Relaxed structures from a DFT study of these cases:
- C on Si's site in CoSi2 (Fm-3m)
- interstitial C in CoSi2 (Fm-3m)
- C on Co's site in CoSi2 (Fm-3m)

They can include metastable forms and reference structures, such as a clean host or a free molecule. Learned potentials proposed many of the starting structures, and made any amorphous part.

A periodic cell (CCo64Si128), relaxed in r2SCAN:
193
Lattice="0 10.632 10.632 10.632 0 10.632 10.632 10.632 0" pbc="T T T"
Co 0.052 0.052 0
C 1.329 1.329 0
Co 2.606 2.606 0
Co 5.302 5.302 0
Co 7.988 7.988 0
Si 3.963 3.963 1.315
Si 6.645 6.645 1.314
Si 9.327 9.327 1.315
Si 1.329 1.329 1.755
Co 5.301 2.659 2.663
Co 2.659 5.301 2.663
Co 10.631 7.989 2.663
Co 7.989 10.631 2.663
Co 13.312 10.61 2.771
Co 10.61 13.312 2.771
Si 4.006 1.338 4.045
Si 1.338 4.006 4.045
Si 3.985 3.985 4.005
Si 6.636 3.996 3.974
Si 3.996 6.636 3.974
Si 6.645 6.645 3.979
Si 9.294 6.654 3.974
Si 6.654 9.294 3.974
Si 9.305 9.305 4.005
Si 11.952 9.284 4.045
Si 9.284 11.952 4.045
Si 11.961 11.961 4.165
Co 5.32 5.32 5.318
Co 7.97 7.97 5.318
Co 13.294 7.957 5.345
Co 15.965 10.628 5.345
Co 7.957 13.294 5.345
Co 10.628 15.965 5.345
Co 10.616 10.616 5.37
Co 13.306 13.306 5.37
Si 6.654 1.336 6.65
Si 6.645 3.983 6.642
Si 9.275 4.015 6.595
Si 3.983 6.645 6.642
Si 6.645 6.645 6.642
Si 9.306 6.645 6.642
Si 11.954 6.636 6.65
Si 1.336 6.654 6.65
Si 4.015 9.275 6.595
Si 6.645 9.306 6.642
Si 6.636 11.954 6.65
Si 4.004 4.004 6.672
Si 9.286 9.286 6.672
Si 11.966 9.289 6.675
Si 14.622 9.3 6.665
Si 9.289 11.966 6.675
Si 11.961 11.961 6.7
Si 14.632 11.956 6.675
Si 9.3 14.622 6.665
Si 11.956 14.632 6.675
Co 5.33 2.661 7.989
Co 2.661 5.33 7.989
Co 7.97 5.32 7.967
Co 5.32 7.97 7.967
Co 10.629 7.96 7.989
Co 15.952 7.97 7.987
Co 7.96 10.629 7.989
Co 13.295 10.627 7.996
Co 10.627 13.295 7.996
Co 7.97 15.952 7.987
Si 9.281 1.362 9.246
Si 11.928 4.009 9.246
Si 1.362 9.281 9.246
Si 4.009 11.928 9.246
Si 6.657 3.991 9.31
Si 9.309 3.981 9.268
Si 6.645 6.645 9.298
Si 9.299 6.633 9.31
Si 11.959 6.631 9.306
Si 14.615 6.634 9.301
Si 3.991 6.657 9.31
Si 3.981 9.309 9.268
Si 6.633 9.299 9.31
Si 9.298 9.298 9.306
Si 11.959 9.295 9.311
Si 14.625 9.297 9.316
Si 17.288 9.307 9.301
Si 6.631 11.959 9.306
Si 9.295 11.959 9.311
Si 11.961 11.961 9.317
Si 14.627 11.963 9.311
Si 17.291 11.963 9.306
Si 6.634 14.615 9.301
Si 9.297 14.625 9.316
Si 11.963 14.627 9.311
Si 14.624 14.624 9.306
Si 9.307 17.288 9.301
Si 11.963 17.291 9.306
Co 8.009 2.661 10.632
Co 5.321 5.321 10.632
Co 10.629 5.281 10.632
Co 2.661 8.009 10.632
Co 7.969 7.969 10.632
Co 13.288 7.959 10.632
Co 5.281 10.629 10.632
Co 10.627 10.627 10.632
Co 15.963 10.634 10.632
Co 7.959 13.288 10.632
Co 13.295 13.295 10.632
Co 10.634 15.963 10.632
Si 14.625 9.297 11.948
Si 11.961 11.961 11.947
Si 9.297 14.625 11.948
Si 9.309 3.981 11.996
Si 11.928 4.009 12.018
Si 6.645 6.645 11.965
Si 9.299 6.633 11.954
Si 11.959 6.631 11.957
Si 14.615 6.634 11.963
Si 3.981 9.309 11.996
Si 6.633 9.299 11.954
Si 9.298 9.298 11.958
Si 11.959 9.295 11.953
Si 17.288 9.307 11.963
Si 4.009 11.928 12.018
Si 6.631 11.959 11.957
Si 9.295 11.959 11.953
Si 14.627 11.963 11.953
Si 17.291 11.963 11.957
Si 19.913 11.994 12.018
Si 6.634 14.615 11.963
Si 11.963 14.627 11.953
Si 14.624 14.624 11.958
Si 17.289 14.623 11.954
Si 9.307 17.288 11.963
Si 11.963 17.291 11.957
Si 14.623 17.289 11.954
Si 11.994 19.913 12.018
Co 10.629 7.96 13.275
Co 15.952 7.97 13.277
Co 7.96 10.629 13.275
Co 13.295 10.627 13.268
Co 10.627 13.295 13.268
Co 15.962 13.293 13.275
Co 7.97 15.952 13.277
Co 13.293 15.962 13.275
Co 18.602 15.951 13.297
Co 15.951 18.602 13.297
Si 9.306 6.645 14.622
Si 11.954 6.636 14.614
Si 6.645 9.306 14.622
Si 9.286 9.286 14.592
Si 11.966 9.289 14.589
Si 14.622 9.3 14.599
Si 6.636 11.954 14.614
Si 9.289 11.966 14.589
Si 11.961 11.961 14.564
Si 14.632 11.956 14.589
Si 17.286 11.968 14.614
Si 9.3 14.622 14.599
Si 11.956 14.632 14.589
Si 14.636 14.636 14.592
Si 17.277 14.615 14.622
Si 11.968 17.286 14.614
Si 14.615 17.277 14.622
Si 17.277 17.277 14.622
Si 19.907 14.647 14.669
Si 14.647 19.907 14.669
Co 13.294 7.957 15.919
Co 10.616 10.616 15.894
Co 15.965 10.628 15.919
Co 7.957 13.294 15.919
Co 13.306 13.306 15.894
Co 10.628 15.965 15.919
Co 15.952 15.952 15.946
Co 18.602 18.602 15.946
Si 11.961 11.961 17.099
Si 11.952 9.284 17.219
Si 9.284 11.952 17.219
Si 14.638 11.97 17.219
Si 11.97 14.638 17.219
Si 9.305 9.305 17.259
Si 14.617 14.617 17.259
Si 17.268 14.628 17.29
Si 14.628 17.268 17.29
Si 17.277 17.277 17.285
Si 19.926 17.286 17.29
Si 17.286 19.926 17.29
Co 13.312 10.61 18.493
Co 10.61 13.312 18.493
Co 10.631 7.989 18.601
Co 7.989 10.631 18.601
Co 15.933 13.29 18.601
Co 13.29 15.933 18.601
Si 11.961 11.961 19.509
Si 14.595 14.595 19.949
Si 17.277 17.277 19.95
Si 19.959 19.959 19.949

A periodic cell (CCo64Si128), relaxed in r2SCAN:
193
Lattice="0 10.632 10.632 10.632 0 10.632 10.632 10.632 0" pbc="T T T"
Co 10.615 10.649 0.052
Si 1.35 1.334 1.349
Si 3.984 3.991 1.327
Si 6.641 6.648 1.327
Si 9.298 9.282 1.349
Co 2.662 5.317 2.667
Co 5.315 7.97 2.667
Co 10.633 7.97 2.667
Co 13.294 10.631 2.667
Si 6.631 4.001 3.949
Si 3.985 1.334 3.985
Si 1.33 3.981 3.992
Si 3.985 3.982 3.985
Si 6.65 6.647 3.985
Si 9.298 6.647 3.985
Si 3.979 6.653 3.99
Si 6.651 9.302 3.992
Si 9.297 9.302 3.992
Si 11.96 9.304 3.994
Si 9.303 11.961 3.997
Si 11.961 11.967 3.992
Co 5.308 5.324 5.302
Co 2.658 7.974 5.328
Co 7.974 7.966 5.331
Co 13.29 7.974 5.328
Co 5.316 10.632 5.317
Co 10.632 10.632 5.317
Co 7.974 13.29 5.318
Co 13.298 13.29 5.331
Co 10.632 15.947 5.317
Si 6.644 1.328 6.555
Si 3.997 3.984 6.648
Si 6.644 3.988 6.555
Si 9.304 3.988 6.555
Si 6.648 6.635 6.648
Si 9.3 6.635 6.648
Si 6.642 9.304 6.649
Si 9.306 9.304 6.649
Si 6.644 11.96 6.647
Si 9.304 11.96 6.647
Si 11.96 11.958 6.649
Si 14.629 11.964 6.648
Si 9.304 14.62 6.647
Si 11.96 14.622 6.649
Si 1.328 6.644 6.656
Si 3.99 6.642 6.652
Si 11.958 6.642 6.652
Si 3.988 9.304 6.656
Si 11.96 9.304 6.656
Si 14.622 9.306 6.652
Co 7.974 0.085 7.967
Co 5.401 2.658 7.967
Co 10.547 2.658 7.967
Co 7.974 5.231 7.967
Co 13.281 5.31 7.982
Co 5.322 7.965 7.982
Co 10.626 7.965 7.982
Co 15.954 7.983 7.982
Co 7.974 10.632 7.975
Co 13.299 10.638 7.982
Co 5.316 13.29 7.975
Co 10.632 13.29 7.975
Co 7.974 15.948 7.975
Co 13.299 15.942 7.982
Co 7.974 2.658 8.968
Si 9.505 1.127 9.232
Si 6.443 4.189 9.232
Si 9.505 4.189 9.232
Si 17.075 11.759 9.232
Si 11.991 3.98 9.307
Si 3.988 6.644 9.326
Si 11.96 6.644 9.326
Si 14.617 6.647 9.303
Si 6.652 6.675 9.307
Si 9.296 6.675 9.307
Si 1.328 9.304 9.326
Si 3.985 9.301 9.303
Si 6.644 9.314 9.304
Si 9.304 9.314 9.304
Si 11.963 9.301 9.303
Si 14.62 9.304 9.326
Si 17.284 9.273 9.307
Si 3.998 11.96 9.304
Si 6.644 11.96 9.302
Si 9.304 11.96 9.302
Si 11.95 11.96 9.304
Si 14.589 11.968 9.307
Si 6.644 14.62 9.302
Si 9.304 14.62 9.302
Si 11.95 14.62 9.304
Si 14.589 14.612 9.307
Si 9.304 17.266 9.304
Si 11.963 17.279 9.303
Co 13.289 2.658 10.63
Co 15.946 5.318 10.632
Co 7.974 7.973 10.63
Co 13.29 7.974 10.638
Co 18.606 7.975 10.63
Co 5.314 10.63 10.632
Co 10.634 10.63 10.632
Co 7.974 13.29 10.626
Co 13.291 13.29 10.63
Co 10.634 15.95 10.632
Co 13.29 18.606 10.638
Co 10.615 5.299 10.684
Co 15.965 10.649 10.684
Co 15.965 15.931 10.684
C 18.606 13.29 11.035
Si 9.278 3.962 11.975
Si 11.982 3.982 11.981
Si 11.965 6.649 11.975
Si 14.62 6.644 11.964
Si 6.65 6.666 11.981
Si 9.298 6.666 11.981
Si 3.988 9.304 11.964
Si 6.641 9.3 11.959
Si 9.307 9.3 11.959
Si 11.96 9.304 11.964
Si 14.615 9.299 11.975
Si 17.282 9.282 11.981
Si 3.984 11.957 11.959
Si 6.645 11.961 11.953
Si 9.303 11.961 11.953
Si 11.964 11.957 11.959
Si 14.598 11.966 11.981
Si 17.301 11.985 11.975
Si 19.91 11.985 11.975
Si 6.645 14.619 11.953
Si 9.303 14.619 11.953
Si 11.964 14.623 11.959
Si 14.598 14.614 11.981
Si 17.301 14.594 11.975
Si 9.307 17.28 11.959
Si 11.96 17.276 11.964
Si 14.615 17.281 11.975
Si 11.965 19.931 11.975
Co 10.633 7.978 13.299
Co 7.974 10.624 13.277
Co 13.286 10.631 13.299
Co 18.606 10.649 13.277
Co 5.308 13.29 13.277
Co 10.64 13.29 13.277
Co 15.965 13.29 13.277
Co 21.247 13.29 13.277
Co 13.286 15.949 13.299
Co 18.606 15.931 13.277
Co 7.974 15.956 13.277
Co 15.947 18.61 13.299
Si 9.297 6.645 14.624
Si 11.96 6.644 14.626
Si 6.65 9.301 14.617
Si 9.298 9.301 14.617
Si 11.969 9.295 14.622
Si 14.62 9.304 14.626
Si 6.631 11.947 14.581
Si 9.317 11.947 14.581
Si 11.963 11.966 14.617
Si 14.618 11.967 14.624
Si 17.277 11.961 14.629
Si 9.317 14.633 14.581
Si 11.963 14.614 14.617
Si 14.618 14.613 14.624
Si 17.277 14.619 14.629
Si 19.935 14.619 14.629
Si 11.969 17.285 14.622
Si 14.62 17.276 14.626
Si 17.283 17.277 14.624
Si 14.611 19.927 14.622
Co 10.64 10.624 15.934
Co 7.974 13.29 15.869
Co 15.948 15.947 15.949
Co 10.64 15.956 15.934
Co 15.94 21.256 15.934
Co 13.282 13.29 15.963
Co 18.606 18.614 15.963
Si 9.304 11.96 17.187
Si 9.3 9.313 17.28
Si 11.958 9.306 17.284
Si 11.951 11.964 17.28
Si 14.62 11.958 17.281
Si 11.951 14.616 17.28
Si 14.62 14.622 17.281
Si 17.276 14.62 17.279
Si 14.62 17.276 17.288
Si 17.274 17.276 17.281
Si 19.938 17.276 17.281
Si 17.28 19.945 17.28
Co 13.281 10.638 18.614
Co 21.258 18.615 18.614
Si 11.991 11.968 19.939
Si 14.63 14.62 19.936
Si 17.276 17.266 19.936
Si 19.928 19.905 19.939

A periodic cell (CCo63Si128), relaxed in r2SCAN:
192
Lattice="0 10.632 10.632 10.632 0 10.632 10.632 10.632 0" pbc="T T T"
Co 2.607 2.607 0
Co 5.316 5.316 0
Co 8.025 8.025 0
Si 1.326 1.326 1.326
Si 3.976 3.976 1.317
Si 6.656 6.656 1.317
Si 9.305 9.305 1.327
Co 2.607 0 2.607
Co 0 2.607 2.607
Co 10.632 8.025 2.607
Co 8.025 10.632 2.607
Co 5.313 2.657 2.657
Co 2.657 5.313 2.657
Co 7.975 5.319 2.657
Co 5.319 7.975 2.657
Si 3.976 1.317 3.976
Si 1.317 3.976 3.976
Si 3.986 3.986 3.986
Si 6.646 3.986 3.986
Si 3.986 6.646 3.986
Si 6.646 6.646 3.986
Si 9.315 6.656 3.976
Si 6.656 9.315 3.976
Si 9.302 9.302 4.005
Si 11.962 9.302 4.005
Si 9.302 11.962 4.005
Si 11.962 11.962 4.005
Co 5.316 0 5.316
Co 2.657 2.657 5.313
Co 7.975 2.657 5.319
Co 0 5.316 5.316
Co 5.316 5.316 5.316
Co 10.632 5.316 5.316
Co 2.657 7.975 5.319
Co 7.975 7.975 5.313
Co 13.289 7.975 5.313
Co 5.316 10.632 5.316
Co 10.632 10.632 5.315
Co 7.975 13.289 5.313
Si 3.986 3.986 6.646
Si 6.646 3.986 6.646
Si 3.986 6.646 6.646
Si 6.646 6.646 6.646
Si 9.301 6.645 6.645
Si 11.963 6.645 6.645
Si 6.645 9.301 6.645
Si 9.302 9.302 6.648
Si 11.962 9.302 6.648
Si 14.619 9.301 6.645
Si 6.645 11.963 6.645
Si 9.302 11.962 6.648
Si 11.962 11.962 6.648
Si 14.619 11.963 6.645
Si 9.301 14.619 6.645
Si 11.963 14.619 6.645
Si 6.656 1.317 6.656
Si 9.315 3.976 6.656
Si 1.317 6.656 6.656
Si 3.976 9.315 6.656
Co 8.025 0 8.025
Co 10.632 2.607 8.025
Co 5.319 2.657 7.975
Co 2.657 5.319 7.975
Co 7.975 5.313 7.975
Co 13.289 5.313 7.975
Co 0 8.025 8.025
Co 5.313 7.975 7.975
Co 10.632 7.974 7.974
Co 15.951 7.975 7.975
Co 2.607 10.632 8.025
Co 7.974 10.632 7.974
Co 13.29 10.632 7.974
Co 5.313 13.289 7.975
Co 10.632 13.29 7.974
Co 7.975 15.951 7.975
Si 9.305 1.327 9.305
Si 6.656 3.976 9.315
Si 9.302 4.005 9.302
Si 11.962 4.005 9.302
Si 6.645 6.645 9.301
Si 9.302 6.648 9.302
Si 11.962 6.648 9.302
Si 14.619 6.645 9.301
Si 3.976 6.656 9.315
Si 1.326 9.306 9.306
Si 4.005 9.302 9.302
Si 6.648 9.302 9.302
Si 9.302 9.302 9.302
Si 11.961 9.302 9.302
Si 14.616 9.302 9.302
Si 17.259 9.302 9.302
Si 4.005 11.962 9.302
Si 6.648 11.962 9.302
Si 9.302 11.961 9.302
Si 11.961 11.961 9.302
Si 14.616 11.962 9.302
Si 17.259 11.962 9.302
Si 6.645 14.619 9.301
Si 9.302 14.616 9.302
Si 11.962 14.616 9.302
Si 14.619 14.619 9.301
Si 9.302 17.259 9.302
Si 11.962 17.259 9.302
Co 8.025 2.607 10.632
Co 5.316 5.316 10.632
Co 10.632 5.315 10.632
Co 2.607 8.025 10.632
Co 7.974 7.974 10.632
Co 13.29 7.974 10.632
C 0.003 10.632 10.632
Co 5.315 10.632 10.632
Co 10.632 10.632 10.632
Co 15.949 10.632 10.632
Co 7.974 13.29 10.632
Co 13.29 13.29 10.632
Co 10.632 15.948 10.632
Si 17.288 14.608 11.949
Si 14.608 17.288 11.949
Si 9.302 4.005 11.962
Si 11.962 4.005 11.962
Si 6.645 6.645 11.963
Si 9.302 6.648 11.962
Si 11.962 6.648 11.962
Si 14.619 6.645 11.963
Si 4.005 9.302 11.962
Si 6.648 9.302 11.962
Si 9.302 9.302 11.961
Si 11.961 9.302 11.961
Si 14.616 9.302 11.962
Si 17.259 9.302 11.962
Si 4.005 11.962 11.962
Si 6.648 11.962 11.962
Si 9.302 11.961 11.961
Si 11.961 11.961 11.961
Si 14.616 11.962 11.962
Si 17.259 11.962 11.962
Si 19.937 11.959 11.959
Si 6.645 14.619 11.963
Si 9.302 14.616 11.962
Si 11.962 14.616 11.962
Si 14.619 14.619 11.963
Si 9.302 17.259 11.962
Si 11.962 17.259 11.962
Si 11.958 19.938 11.958
Co 7.975 5.313 13.289
Co 5.313 7.975 13.289
Co 10.632 7.974 13.29
Co 7.974 10.632 13.29
Co 13.29 10.632 13.29
Co 10.632 13.29 13.29
Co 15.951 13.289 13.289
Co 13.289 15.951 13.289
Si 9.301 6.645 14.619
Si 11.963 6.645 14.619
Si 6.645 9.301 14.619
Si 9.302 9.302 14.616
Si 11.962 9.302 14.616
Si 14.619 9.301 14.619
Si 17.288 11.949 14.608
Si 6.645 11.963 14.619
Si 9.302 11.962 14.616
Si 11.962 11.962 14.616
Si 14.619 11.963 14.619
Si 9.301 14.619 14.619
Si 11.963 14.619 14.619
Si 14.618 14.618 14.618
Si 17.278 14.618 14.618
Si 19.947 14.608 14.608
Si 11.949 17.288 14.608
Si 14.618 17.278 14.618
Si 17.278 17.278 14.618
Si 14.608 19.947 14.608
Co 10.632 10.632 15.948
Co 15.948 15.948 15.948
Co 7.975 7.975 15.951
Co 13.289 13.289 15.951
Si 9.302 9.302 17.259
Si 11.962 9.302 17.259
Si 14.608 11.949 17.288
Si 9.302 11.962 17.259
Si 11.962 11.962 17.259
Si 11.949 14.608 17.288
Si 14.618 14.618 17.278
Si 17.278 14.618 17.278
Si 14.618 17.278 17.278
Si 17.278 17.278 17.278
Si 19.947 17.288 17.288
Si 17.288 19.947 17.288
Si 11.958 11.958 19.938
Si 14.608 14.608 19.947
Si 17.288 17.288 19.947
Si 19.937 19.937 19.937

A periodic cell (CCo64Si127), relaxed in r2SCAN:
192
Lattice="0 10.632 10.632 10.632 0 10.632 10.632 10.632 0" pbc="T T T"
Co 8.023 8.023 0.005
Co 0.314 0.314 0.403
C 1.624 1.624 1.034
Si 4.028 4.028 1.297
Si 6.668 6.668 1.325
Si 9.327 9.327 1.349
Co 2.255 0.314 2.344
Co 0.314 2.255 2.344
Co 5.29 2.652 2.647
Co 2.652 5.29 2.647
Co 7.967 5.307 2.661
Co 5.307 7.967 2.661
Co 10.616 7.953 2.674
Co 7.953 10.616 2.674
Si 3.919 1.332 3.917
Si 1.332 3.919 3.917
Si 3.983 3.983 3.999
Si 6.634 3.979 3.987
Si 3.979 6.634 3.987
Si 6.635 6.635 3.989
Si 9.286 6.63 4.004
Si 6.63 9.286 4.004
Si 9.279 9.279 4.011
Si 11.941 9.327 3.963
Si 9.327 11.941 3.963
Si 11.942 11.942 4.138
Co 5.266 0.016 5.257
Co 7.971 2.65 5.319
Co 0.016 5.266 5.257
Co 5.308 5.308 5.323
Co 10.629 5.307 5.323
Co 2.65 7.971 5.319
Co 7.957 7.957 5.333
Co 13.285 8.023 5.267
Co 5.307 10.629 5.323
Co 10.616 10.616 5.337
Co 8.023 13.285 5.267
Co 13.274 13.274 5.324
Si 6.644 1.309 6.646
Si 6.642 3.976 6.648
Si 1.309 6.644 6.646
Si 3.976 6.642 6.648
Si 11.965 6.668 6.621
Si 14.622 9.309 6.64
Si 6.668 11.965 6.621
Si 9.309 14.622 6.64
Si 3.98 3.98 6.651
Si 9.303 3.979 6.656
Si 6.633 6.633 6.657
Si 9.301 6.635 6.655
Si 3.979 9.303 6.656
Si 6.635 9.301 6.655
Si 9.286 9.286 6.66
Si 11.954 9.294 6.658
Si 9.294 11.954 6.658
Si 11.953 11.953 6.69
Si 14.615 11.963 6.653
Si 11.963 14.615 6.653
Co 8.033 0.016 8.024
Co 10.643 2.652 8
Co 7.967 5.308 7.982
Co 0.016 8.033 8.024
Co 5.308 7.967 7.982
Co 10.629 7.967 7.983
Co 2.652 10.643 8
Co 7.967 10.629 7.983
Co 13.291 10.622 7.977
Co 10.622 13.291 7.977
Co 15.946 13.278 7.976
Co 13.278 15.946 7.976
Si 6.639 3.98 9.31
Si 9.291 3.983 9.307
Si 11.992 4.028 9.262
Si 3.98 6.639 9.31
Si 6.642 6.642 9.314
Si 9.303 6.634 9.311
Si 11.966 6.644 9.299
Si 14.637 6.666 9.285
Si 3.983 9.291 9.307
Si 6.634 9.303 9.311
Si 9.298 9.298 9.309
Si 11.959 9.3 9.308
Si 14.622 9.297 9.3
Si 17.282 9.309 9.3
Si 4.028 11.992 9.262
Si 6.644 11.966 9.299
Si 9.3 11.959 9.308
Si 11.959 11.959 9.31
Si 14.615 11.957 9.307
Si 17.269 11.963 9.307
Si 6.666 14.637 9.285
Si 9.297 14.622 9.3
Si 11.957 14.615 9.307
Si 14.618 14.618 9.304
Si 9.309 17.282 9.3
Si 11.963 17.269 9.307
Si 9.373 1.332 9.371
Si 1.332 9.373 9.371
Co 10.643 5.29 10.638
Co 7.971 7.971 10.64
Co 13.294 7.968 10.628
Co 5.29 10.643 10.638
Co 10.631 10.631 10.637
Co 15.945 10.622 10.63
Co 7.968 13.294 10.628
Co 13.287 13.287 10.635
Co 18.598 13.274 10.648
Co 10.622 15.945 10.63
Co 15.946 15.946 10.644
Co 13.274 18.598 10.648
Si 12.014 3.983 11.908
Si 9.313 6.644 11.949
Si 6.644 9.313 11.949
Si 3.983 12.014 11.908
Si 9.373 3.919 11.957
Si 6.644 6.644 11.981
Si 11.967 6.647 11.955
Si 14.623 6.644 11.956
Si 9.301 9.301 11.962
Si 11.964 9.297 11.957
Si 14.614 9.3 11.963
Si 17.264 9.294 11.968
Si 3.919 9.373 11.957
Si 19.784 11.942 11.98
Si 6.647 11.967 11.955
Si 9.297 11.964 11.957
Si 11.96 11.96 11.962
Si 14.612 11.959 11.963
Si 17.232 11.953 11.969
Si 6.644 14.623 11.956
Si 9.3 14.614 11.963
Si 11.959 14.612 11.963
Si 14.615 14.615 11.965
Si 17.269 14.615 11.959
Si 11.953 17.232 11.969
Si 9.294 17.264 11.968
Si 14.615 17.269 11.959
Si 11.942 19.784 11.98
Co 8.033 5.266 13.274
Co 5.266 8.033 13.274
Co 10.635 7.968 13.287
Co 7.968 10.635 13.287
Co 13.285 10.631 13.291
Co 10.631 13.285 13.291
Co 15.945 13.291 13.3
Co 13.291 15.945 13.3
Si 9.306 6.649 14.616
Si 11.973 6.644 14.609
Si 6.649 9.306 14.616
Si 9.311 9.311 14.611
Si 11.96 9.301 14.621
Si 14.613 9.298 14.624
Si 6.644 11.973 14.609
Si 9.301 11.96 14.621
Si 11.964 11.964 14.625
Si 14.614 11.959 14.622
Si 17.264 11.954 14.628
Si 9.298 14.613 14.624
Si 11.959 14.614 14.622
Si 14.622 14.622 14.625
Si 17.282 14.622 14.613
Si 19.993 14.553 14.561
Si 11.954 17.264 14.628
Si 14.622 17.282 14.613
Si 17.289 17.289 14.578
Si 14.553 19.993 14.561
Co 7.984 7.984 15.938
Co 15.968 15.968 15.928
Co 10.635 10.635 15.954
Co 13.294 13.294 15.954
Si 17.313 14.625 17.241
Si 14.625 17.313 17.241
Si 9.306 9.306 17.272
Si 11.973 9.313 17.278
Si 9.313 11.973 17.278
Si 11.967 11.967 17.275
Si 14.623 11.966 17.278
Si 11.966 14.623 17.278
Si 14.637 14.637 17.256
Si 17.292 17.292 17.262
Si 19.975 17.289 17.265
Si 17.289 19.975 17.265
Co 15.984 13.305 18.57
Co 13.305 15.984 18.57
Co 18.626 15.968 18.586
Co 15.968 18.626 18.586
Si 12.014 12.014 19.939
Si 14.674 14.674 19.88
Si 17.313 17.313 19.929
Si 19.993 19.993 20.001
Co 13.351 13.351 21.203
Co 15.984 15.984 21.249
